Relaxed structures: amorphous Pd50Ni33P17

A learned potential made each cell by melting and quenching, and DFT then relaxed it at 0 K.

A cell of the glass, with its volume free (Ni32P16Pd48), relaxed in r2SCAN:
96
Lattice="10.8563 0 0 0 10.8563 0 0 0 10.8563" pbc="T T T"
Pd 0.496 0.215 0.239
Ni 3.803 7.737 0.186
Ni 7.79 2.454 0.323
Ni 7.328 4.932 0.305
Pd 1.132 6.584 0.706
Pd 8.481 7.163 0.826
P 4.467 1.791 1.023
Ni 10.486 8.689 0.979
Ni 8.846 10.458 1.213
Ni 5.276 5.83 1.311
Pd 6.218 8.638 1.342
Pd 0.921 3.884 1.427
P 8.786 3.909 1.535
P 3.158 5.953 1.486
Pd 2.005 9.125 1.75
Pd 6.645 0.826 1.847
Ni 3.55 3.753 1.782
Pd 9.864 1.925 2.037
Ni 6.322 3.569 1.971
Pd 2.126 1.444 2.201
Pd 9.949 5.571 2.623
Pd 4.297 10.408 2.635
Pd 3.974 7.581 2.931
Ni 0.302 7.703 3.041
Pd 10.805 10.373 3.039
Pd 7.231 5.945 3.068
Pd 8.636 8.523 3.096
Ni 4.75 2.084 3.201
P 8.465 0.102 3.301
Pd 1.874 5.542 3.384
P 6.18 7.888 3.51
Ni 8.449 3.622 3.67
P 2.231 10.582 3.678
Pd 4.654 4.989 3.821
Ni 6.56 10.002 3.845
Ni 0.089 3.468 3.915
P 6.35 3.45 4.068
Pd 2.611 3.093 4.284
Ni 9.565 1.493 4.543
Ni 2.086 8.611 4.492
Ni 7.061 1.486 4.593
P 0.732 6.817 4.988
Pd 4.69 8.942 5.174
Pd 3.686 0.612 5.263
Pd 9.382 5.957 5.272
Pd 10.244 8.675 5.305
Ni 6.798 5.002 5.51
Pd 7.325 7.81 5.497
Ni 8.393 10.388 5.456
Pd 0.913 0.189 5.579
Pd 3.222 6.63 5.678
P 0.153 2.447 5.825
Pd 4.975 2.905 5.769
P 6.197 10.738 5.924
Pd 1.039 4.71 6.031
Pd 8.745 3.379 6.235
Ni 2.187 2.301 6.608
P 5.191 5.828 6.71
Ni 9.517 1.077 7.029
Ni 3.445 4.478 7.004
Pd 2.558 9.171 7.021
Pd 6.813 1.689 7.327
Pd 0.77 7.153 7.26
Ni 9.022 7.786 7.419
Ni 7.316 6.147 7.561
Pd 5.385 7.931 7.559
Pd 10.68 9.698 7.718
Pd 7.548 9.901 7.76
Pd 4.746 10.638 7.773
Ni 0.163 2.924 7.946
Ni 5.79 4.204 7.942
Pd 9.809 5.248 7.915
Pd 4.163 2.308 8.319
Pd 1.892 0.583 8.521
P 2.201 3.537 8.471
Pd 3.055 6.638 8.586
Pd 7.951 3.581 8.943
P 10.503 0.768 8.979
P 3.612 8.858 9.047
Ni 8.394 1.006 9.341
Ni 7.623 8.041 9.416
Ni 1.042 4.975 9.473
P 8.249 5.962 9.515
Pd 10.266 7.309 9.601
Pd 5.663 6.281 9.714
Ni 5.564 9.165 9.843
Pd 1.528 8.855 9.866
Ni 9.447 9.71 9.866
Pd 5.9 0.988 10.017
Pd 10.337 2.651 10.32
Pd 2.451 2.492 10.511
Pd 5.296 3.559 10.49
Ni 3.247 5.043 10.463
P 7.414 10.124 10.496
Ni 9.821 5.073 10.818
Pd 3.489 10.712 10.816

A cell of the glass, with its volume free (Ni34P18Pd52), relaxed in r2SCAN:
104
Lattice="11.1323 0 0 0 11.1323 0 0 0 11.1323" pbc="T T T"
Pd 0.464 3.21 0.037
P 2.946 10.036 0.129
Ni 2.114 0.941 0.338
Pd 6.166 2.05 0.299
Pd 5.379 8.056 0.301
Pd 5.6 4.756 0.495
Pd 10.551 0.628 0.62
Ni 2.372 8.015 0.649
Pd 4.975 10.781 0.672
Pd 3.08 3.309 0.926
Ni 9.757 4.693 0.905
Pd 8.108 7.862 1.059
P 0.228 8.365 1.09
P 9.829 2.621 1.828
Pd 3.37 5.896 1.841
Ni 7.716 3.543 1.87
P 8.076 5.699 1.918
Ni 8.311 0.91 2.028
Ni 1.636 10.066 1.98
Pd 0.869 4.868 2.099
Pd 9.861 9.698 2.189
Ni 10.145 6.834 2.266
P 6.131 0.93 2.371
Pd 6.817 9.752 2.393
Pd 0.953 2.053 2.493
Pd 5.983 6.572 2.535
Pd 3.489 1.093 2.634
Pd 5.269 3.225 2.663
Pd 4.006 8.624 2.654
Ni 1.424 7.394 2.825
Ni 9.501 4.506 3.322
Pd 2.793 3.95 3.725
P 2.975 10.329 3.721
Pd 8.176 7.579 3.771
P 0.055 5.955 3.932
Pd 9.864 1.669 3.951
Pd 7.147 1.881 4.219
Pd 0.592 10.849 4.24
Pd 7.095 4.759 4.307
Ni 3.978 6.364 4.269
Pd 5.268 10.824 4.332
Pd 8.502 10.393 4.435
Pd 10.671 8.274 4.501
Ni 0.316 3.813 4.601
P 4.837 4.384 4.634
Ni 2.497 8.436 4.77
Ni 1.896 1.848 4.873
Pd 5.783 8.219 4.938
Pd 4.512 2.153 5.165
Ni 9.616 5.962 5.461
Pd 1.67 5.971 5.57
Pd 9.022 3.456 5.693
P 7.519 6.552 5.797
P 0.918 9.317 6.014
Pd 2.907 10.764 5.954
P 3.907 7.325 6.225
Ni 8.63 8.372 6.236
P 6.958 10.047 6.184
Ni 5.492 5.706 6.332
P 1.388 3.334 6.403
Ni 3.521 4.145 6.439
Pd 10.995 1.594 6.547
Ni 10.165 10.232 6.508
Pd 8.248 0.878 6.581
Pd 6.555 3.065 6.857
Ni 10.917 4.684 7.017
Ni 10.868 7.498 7.004
Pd 5.382 0.384 7.104
Ni 4.358 9.158 7.215
Ni 2.113 8.018 7.251
Pd 2.854 1.826 7.367
Pd 6.559 7.867 7.551
Pd 8.112 5.324 7.657
Ni 3.305 6.016 7.92
P 5.06 4.304 8.077
Pd 1.153 10.305 8.116
P 1.05 6.131 8.197
Ni 8.003 9.866 8.177
Pd 9.214 2.842 8.261
P 10.119 9.18 8.423
Ni 1.694 4.026 8.508
Ni 9.225 7.28 8.814
Ni 4.835 2.31 9.003
Pd 9.746 0.242 9.146
Pd 7.136 1.168 9.052
Pd 0.818 1.625 9.166
Pd 3.459 0.084 9.319
Pd 5.63 6.213 9.292
Ni 0.591 7.946 9.338
Pd 5.739 9.85 9.303
Ni 6.783 3.726 9.411
Pd 10.353 4.951 9.441
Pd 3.342 8.359 9.458
Ni 3.765 4.402 9.827
P 2.836 2.389 9.934
Ni 7.428 8.15 9.916
Pd 7.985 5.624 10.558
Pd 1.607 5.77 10.597
Ni 9.753 9.151 10.594
Ni 0.889 9.962 10.715
Pd 8.804 2.553 10.823
P 3.856 6.441 10.807
Ni 10.334 6.868 11.051
Pd 7.785 10.633 11.077

A cell of the glass, with its volume free (Ni32P16Pd48), relaxed in r2SCAN:
96
Lattice="10.8259 0 0 0 10.8259 0 0 0 10.8259" pbc="T T T"
Ni 10.476 7.212 0.082
Ni 0.34 0.815 0.203
Pd 2.283 6.622 0.185
Pd 4.511 1.901 0.445
P 10.197 2.733 0.466
Ni 3.449 4.152 0.455
Ni 6.077 7.956 0.926
Ni 7.101 10.272 1.086
Pd 8.224 6.298 1.243
Pd 9.951 9.529 1.255
Pd 2.473 0.005 1.374
P 1.146 8.187 1.537
Ni 6.769 1.782 1.583
Pd 6.044 4.182 1.55
Ni 9.151 1.203 1.67
Pd 0.304 5.091 1.674
Pd 1.536 2.533 1.828
Ni 8.782 3.76 1.769
Pd 3.767 8.486 2.018
Pd 3.94 5.788 2.254
Pd 4.871 0.39 2.623
Ni 8.034 8.532 2.558
P 5.916 9.181 2.714
Ni 0.3 0.372 2.784
Ni 10.286 7.392 2.764
Ni 3.819 3.087 2.87
P 2.164 4.522 3.097
P 8.067 2.334 3.25
P 9.366 5.394 3.204
Ni 1.834 6.73 3.215
Pd 6.285 6.707 3.158
Pd 1.619 9.236 3.6
Ni 2.537 0.776 3.74
Pd 10.29 2.544 3.736
Pd 7.492 0.125 3.771
Ni 7.449 4.503 3.777
Ni 5.999 2.583 3.883
Ni 0.377 5.065 4.32
Pd 9.698 9.419 4.331
Pd 4.903 4.839 4.525
Ni 8.657 6.909 4.541
P 4.16 1.807 4.696
Pd 4.002 7.533 4.663
Ni 6.684 8.651 4.696
Pd 1.884 2.996 4.895
Pd 4.575 10.146 5.073
Ni 0.574 0.404 5.229
Ni 8.121 2.17 5.362
Ni 9.172 4.473 5.393
Pd 0.373 7.383 5.473
Ni 6.673 6.399 5.737
Pd 2.503 5.518 5.752
Ni 5.866 1.392 6.097
Ni 2.181 9.192 6.096
P 6.794 10.273 6.143
Pd 6.663 3.934 6.311
Pd 2.876 0.865 6.382
Pd 10.392 2.499 6.422
P 0.02 9.459 6.45
Pd 4.112 3.306 6.622
Pd 9.014 0.148 6.655
P 8.629 6.068 6.671
Pd 8.28 8.343 6.795
P 3.212 7.399 6.913
Ni 4.771 5.811 7.016
Pd 5.369 8.35 7.056
Pd 0.269 5.099 7.165
Pd 1.785 2.837 7.839
Pd 0.766 0.342 7.986
Pd 7.48 1.853 8.06
Pd 8.616 4.246 8.071
Ni 1.371 7.559 8.099
Pd 3.199 9.872 8.278
Pd 4.791 1.248 8.54
Pd 2.907 5.218 8.618
Pd 6.929 6.377 8.552
Ni 9.536 6.706 8.577
Pd 6.771 10.074 8.553
Pd 10.147 9.106 8.66
Pd 5.608 3.868 8.939
Pd 10.131 2.281 9.046
Ni 3.752 7.629 9.079
P 3.434 2.991 9.444
P 0.572 5.941 9.387
P 5.78 8.167 9.587
Ni 2.437 1.063 9.821
Pd 8.8 0.192 10.078
P 6.539 0.962 10.309
Pd 1.178 3.877 10.264
Pd 8.123 8.302 10.274
Pd 1.46 9.268 10.294
Ni 9.534 4.777 10.369
Ni 7.89 2.772 10.452
P 7.266 4.867 10.457
Pd 5.051 6.014 10.551
Pd 4.693 9.997 10.604

A cell of the glass, with its volume free (Ni34P18Pd52), relaxed in r2SCAN:
104
Lattice="11.1503 0 0 0 11.1503 0 0 0 11.1503" pbc="T T T"
Pd 8.698 10.951 0.134
P 0.267 4.168 0.162
Pd 10.141 8.674 0.201
Pd 4.548 10.089 0.217
P 4.073 4.603 0.444
Pd 7.467 2.282 0.527
Pd 10.241 2.289 0.543
Ni 0.266 6.403 0.512
Pd 7.016 8.644 0.47
Pd 2.229 0.836 0.734
Ni 5.209 6.685 0.722
Ni 1.536 9.3 0.815
P 7.411 6.374 0.942
Ni 2.243 3.51 1.151
Pd 4.785 2.087 1.369
Ni 2.909 6.117 1.528
Ni 10.895 10.94 1.544
Ni 6.556 0.031 1.614
Ni 3.684 8.435 2.147
Pd 9.408 6.889 2.218
Pd 7.773 4.538 2.265
Pd 0.013 4.599 2.362
P 5.684 9.341 2.427
Pd 5.098 4.604 2.515
P 10.454 9.021 2.498
Ni 4.132 10.937 2.592
Pd 8.743 1.032 2.685
Pd 1.112 7.591 2.702
Pd 8.192 9.456 2.845
Pd 0.144 1.902 2.99
Pd 6.584 7.107 2.974
Pd 1.769 10.456 3.101
Pd 2.722 2.018 3.269
Pd 6.651 2.475 3.546
Pd 2.558 4.727 3.531
Ni 9.405 3.383 3.701
P 3.283 6.918 3.665
Ni 10.418 10.697 3.93
P 4.745 1.362 3.973
Ni 6.117 10.838 4.071
Pd 0.278 5.926 4.637
Pd 4.952 8.537 4.569
Ni 4.904 5.829 4.747
Pd 8.523 5.837 4.668
Ni 10.072 8.341 4.68
Ni 2.439 8.668 4.822
Ni 7.542 8.284 5.23
Pd 8.246 10.666 5.234
Pd 1.054 1 5.292
Ni 9.685 1.528 5.336
P 8.122 2.967 5.333
Pd 4.246 3.253 5.311
P 0.724 9.872 5.259
Pd 3.691 11.103 5.409
Pd 1.533 3.53 5.568
Ni 6.563 4.349 5.834
Pd 2.723 6.345 5.901
P 6.537 6.554 5.947
Pd 6.266 1.545 6.197
Pd 10.105 4.011 6.184
P 10.105 6.514 6.35
Pd 0.694 8.054 6.71
Pd 6.106 10.044 6.652
Ni 10.281 10.423 6.676
Ni 9.209 8.31 7.078
Pd 3.758 8.855 7.055
Ni 4.873 6.548 7.328
Ni 0.696 5.571 7.428
Pd 1.667 10.626 7.354
Ni 8.27 0.517 7.497
Ni 8.152 2.946 7.528
Pd 8.306 5.705 7.539
Ni 2.492 1.92 7.628
P 4.668 2.574 7.577
Ni 6.899 7.942 7.625
Pd 10.819 1.6 7.694
P 1.004 3.493 7.771
Pd 3.213 4.482 7.793
Pd 4.353 0.276 8.293
Pd 5.975 4.377 8.347
Pd 2.464 7.129 8.567
Ni 11.026 9.182 8.839
P 9.364 10.581 8.929
Ni 6.371 1.894 9.03
Pd 10.205 3.961 9.017
Pd 10.359 6.742 9.212
Ni 8.528 8.656 9.33
Pd 6.731 10.456 9.316
Pd 5.039 8.258 9.37
Ni 8.939 1.656 9.534
P 2.358 0.833 9.571
Pd 2.548 9.716 9.623
P 7.808 3.59 9.658
Ni 1.186 2.662 9.848
Ni 4.447 5.805 9.791
Pd 7.098 6.569 9.793
Pd 3.913 2.776 9.994
Pd 0.129 0.221 10.155
Pd 2.03 5.144 10.25
P 1.024 7.921 10.291
P 5.827 0.809 10.858
Ni 3.136 7.683 10.994
Ni 6.267 4.481 11.126
Pd 9.104 5.04 11.124

A cell of the glass, with its volume free (Ni32P16Pd48), relaxed in r2SCAN:
96
Lattice="10.8643 0 0 0 10.8643 0 0 0 10.8643" pbc="T T T"
Pd 8.481 4.471 0.027
Ni 5.905 4.791 0.084
Pd 0.744 3.749 0.594
Pd 5.349 0.759 0.864
Ni 3.185 2.29 0.923
Ni 6.875 2.684 0.908
Pd 1.171 7.657 0.915
Pd 7.826 8.947 1.048
Pd 10.515 10.074 1.026
Pd 2.903 10.036 1.102
Pd 9.496 2.175 1.402
P 4.297 4.158 1.359
P 8.19 6.408 1.359
Ni 5.939 6.934 1.41
Ni 2.65 5.6 1.478
Ni 9.818 7.64 2.099
Ni 3.511 7.778 2.074
P 7.456 0.183 2.155
Pd 9.793 4.923 2.318
Pd 1.197 1.005 2.423
Pd 5.573 9.501 2.49
P 3.65 0.864 2.564
Pd 6.935 4.628 2.57
Ni 4.955 2.672 2.795
Ni 9.475 0.263 3.072
Ni 7.634 2.137 3.143
Pd 2.175 3.559 3.059
Ni 1.057 6.299 3.159
Pd 1 9.054 3.184
Pd 7.429 7.232 3.439
Pd 4.315 5.349 3.472
P 5.106 7.475 3.491
Ni 10.48 2.562 3.604
Ni 3.364 9.905 3.7
P 0.337 4.532 4.157
Pd 7.663 9.847 4.33
P 9.92 9.355 4.379
Pd 5.533 0.759 4.529
Pd 9.92 7.058 4.582
Pd 2.807 7.479 4.563
Pd 2.786 1.358 4.717
Pd 8.893 4.259 4.814
P 6.639 2.833 4.919
Pd 0.308 0.388 5.045
Pd 4.433 3.418 5.427
Ni 2.09 4.906 5.384
Pd 6.468 5.205 5.403
Pd 5.143 8.666 5.394
Pd 8.57 1.445 5.501
Ni 0.218 3.026 5.841
Ni 0.788 8.696 5.789
Pd 7.617 7.67 6.03
P 2.261 2.872 6.331
Pd 2.925 10.043 6.279
Pd 4.153 5.969 6.488
P 1.827 6.901 6.587
P 8.356 5.609 6.735
Pd 10.74 5.599 6.719
Pd 9.371 9.658 6.706
Pd 6.679 10.303 6.861
Ni 6.677 2.53 7.087
Pd 4.528 1.248 7.207
Ni 10.524 1.209 7.358
Pd 9.07 3.475 7.492
P 0.813 10.084 7.536
Ni 2.026 1.118 7.784
Ni 3.492 3.626 7.874
Pd 3.351 8.055 8.025
Ni 8.266 0.918 8.11
Ni 8.852 7.175 8.129
Ni 0.388 7.858 8.06
P 4.755 9.943 8.112
Pd 6.033 7.734 8.154
Pd 0.963 3.399 8.376
Pd 6.919 4.937 8.38
Ni 2.129 5.777 8.431
Ni 4.554 5.521 8.883
Ni 7.824 9.311 9.102
Ni 6.147 0.428 9.16
Pd 10.105 10.413 9.238
Ni 7.456 2.649 9.441
Pd 10.378 5.482 9.412
P 2.752 2.277 9.538
Ni 3.693 0.305 9.645
Pd 1.706 9.388 9.645
Pd 9.855 2.278 9.696
Pd 5.071 2.739 9.672
P 5.363 6.849 10.233
Ni 7.537 6.903 10.206
Ni 3.06 4.301 10.292
Pd 9.833 7.981 10.304
P 1.432 5.769 10.517
Ni 3.245 7.152 10.453
Pd 5.203 9.131 10.485
Pd 1.182 1.048 10.579
Pd 8.034 0.481 10.78

A cell of the glass, with its volume free (Ni34P18Pd52), relaxed in r2SCAN:
104
Lattice="11.1526 0 0 0 11.1526 0 0 0 11.1526" pbc="T T T"
Ni 0.371 8.289 0.031
P 6.389 5.356 0.124
Ni 0.135 10.893 0.09
P 2.223 4.127 0.199
Pd 2.443 9.738 0.242
Ni 1.913 6.369 0.265
Ni 7.596 8.191 0.445
Ni 10.416 2.22 0.517
Ni 0.112 4.584 0.586
Pd 7.965 3.824 0.809
Pd 5.068 9.168 0.784
P 9.318 0.3 0.89
Ni 3.691 2.812 0.913
Pd 9.694 6.538 0.936
Pd 6.068 1.743 1.391
Pd 9.649 9.235 1.5
P 1.779 0.31 1.739
Pd 7.251 10.456 1.679
Ni 5.493 4.192 1.752
Pd 5.922 6.755 1.858
P 0.711 7.14 1.939
P 9.943 3.747 2.1
Ni 2.983 7.687 2.073
Pd 1.21 2.83 2.22
Ni 0.891 9.348 2.288
Pd 3.969 0.071 2.371
Pd 2.889 5.052 2.381
Ni 10.921 0.425 2.545
Pd 8.613 1.742 2.518
Ni 0.017 5.311 2.975
Pd 8.284 5.473 2.95
Ni 7.801 8.137 3.099
Pd 4.134 2.574 3.425
Ni 10.29 7.705 3.391
Pd 5.227 8.935 3.377
Pd 6.883 3.298 3.719
Pd 6.282 0.572 3.827
Pd 8.93 10.554 3.915
Pd 5.055 5.309 4.02
Pd 2.645 9.44 4.016
Pd 1.871 0.966 4.118
P 3.758 7.335 4.18
Pd 10.249 3.031 4.31
Pd 1.42 6.934 4.366
Ni 0.142 9.71 4.542
P 10.798 0.706 4.768
Pd 1.641 4.008 4.814
P 7.783 6.705 4.755
Ni 6.826 9.58 5.047
Pd 9.947 5.707 5.213
P 3.84 3.762 5.309
Pd 8.188 1.542 5.604
Pd 9.091 8.366 5.553
Pd 4.487 10.743 5.555
Pd 5.739 7.375 5.664
Pd 5.578 2.254 5.825
Ni 3.322 5.881 5.841
Pd 7.087 4.872 6.026
Ni 3.077 8.291 6.285
Ni 0.259 2.01 6.41
P 8.081 10.526 6.362
Pd 2.934 1.956 6.53
Pd 1.697 10.604 6.456
Ni 10.216 10.839 6.62
Pd 0.37 8.194 6.671
Pd 9.36 3.494 6.974
P 1.865 6.606 7.238
Pd 0.588 4.705 7.269
Pd 4.528 4.248 7.421
Pd 6.153 9.454 7.6
P 3.687 9.973 7.553
Pd 9.59 6.596 7.719
Ni 7.073 7.018 7.881
Ni 8.855 9.149 7.929
Pd 4.991 0.799 8.1
Pd 4.483 7.058 8.062
P 1.364 2.093 8.24
Pd 6.873 2.913 8.229
P 8.028 4.976 8.211
Pd 8.008 0.492 8.311
Pd 11.139 9.761 8.875
Pd 2.239 0.093 9.039
Pd 2.622 5.318 9.034
Pd 10.565 1.276 9.13
Ni 6.022 5.196 9.126
Pd 2.062 8.051 9.104
Pd 3.359 2.753 9.394
P 7.479 8.497 9.464
Ni 4.311 9.375 9.499
Pd 9.464 3.859 9.686
Pd 0.029 6.091 9.734
Ni 0.839 3.484 9.758
Ni 9.575 8.037 9.94
P 6.256 1.363 9.966
Ni 8.071 6.154 10.121
Ni 6.542 10.343 10.236
Ni 5.728 7.297 10.287
Ni 9.007 10.307 10.267
Ni 8.282 1.602 10.621
Ni 5.617 3.315 10.583
Pd 4.311 0.554 10.857
P 3.627 7.648 10.906
Ni 1.74 1.574 11.139
Ni 4.171 5.428 11.105
